Relaxed crystal structures

MnIrGa (P63/mmc), relaxed in r2SCAN:
{"group": "P6_3/mmc", "cell": {"a": 4.293, "c": 5.408}, "sites": [["Mn", "2a", 0, 0, 0], ["Ga", "2c", "1/3", "2/3", 0.25], ["Ir", "2d", "1/3", "2/3", 0.75]]}

Mn2Ga (I4/mmm), relaxed in r2SCAN:
{"group": "I4/mmm", "cell": {"a": 2.868, "c": 10.594}, "sites": [["Mn", "4e", 0, 0, 0.3333], ["Ga", "2a", 0, 0, 0]]}

Mn4IrGa (P21/m), relaxed in r2SCAN:
{"group": "P2_1/m", "cell": {"a": 7.33, "b": 3.872, "c": 6.214, "beta": 107.25}, "sites": [["Ir", "2e", 0.7943, 0.25, 0.1755], ["Ga", "2e", 0.2906, 0.25, 0.166], ["Mn", "2e", 0.0416, 0.75, 0.1626], ["Mn", "2e", 0.5375, 0.75, 0.1577], ["Mn", "2e", 0.1274, 0.25, 0.5139], ["Mn", "2e", 0.6264, 0.25, 0.5029]]}

MnCu4Ga (P-3m1), relaxed in r2SCAN:
{"group": "P-3m1", "cell": {"a": 2.651, "c": 12.472}, "sites": [["Mn", "1a", 0, 0, 0], ["Cu", "2d", "1/3", "2/3", 0.1698], ["Cu", "2d", "2/3", "1/3", 0.3313], ["Ga", "1b", 0, 0, 0.5]]}

Mn7Ir2Ga (I41/amd), relaxed in r2SCAN:
{"group": "I4_1/amd", "origin": 1, "cell": {"a": 3.789, "c": 39.293}, "sites": [["Ga", "4a", 0, 0, 0], ["Mn", "4b", 0, 0, 0.5], ["Ir", "8e", 0, 0, 0.0995], ["Mn", "8e", 0, 0, 0.1986], ["Mn", "8e", 0, 0, 0.3023], ["Mn", "8e", 0, 0, 0.3981]]}

MnIr4Ga (P-3m1), relaxed in r2SCAN:
{"group": "P-3m1", "cell": {"a": 2.755, "c": 12.794}, "sites": [["Mn", "1a", 0, 0, 0], ["Ir", "2d", "1/3", "2/3", 0.1614], ["Ir", "2d", "2/3", "1/3", 0.3399], ["Ga", "1b", 0, 0, 0.5]]}

MnOs4Ga (P-3m1), relaxed in r2SCAN:
{"group": "P-3m1", "cell": {"a": 2.742, "c": 12.964}, "sites": [["Mn", "1a", 0, 0, 0], ["Os", "2d", "1/3", "2/3", 0.1685], ["Os", "2d", "2/3", "1/3", 0.3315], ["Ga", "1b", 0, 0, 0.5]]}

MnIr3Ga2 (P-3m1), relaxed in r2SCAN:
{"group": "P-3m1", "cell": {"a": 4.276, "c": 5.254}, "sites": [["Mn", "1a", 0, 0, 0], ["Ir", "1b", 0, 0, 0.5], ["Ir", "2d", "1/3", "2/3", 0.8214], ["Ga", "2d", "1/3", "2/3", 0.3188]]}
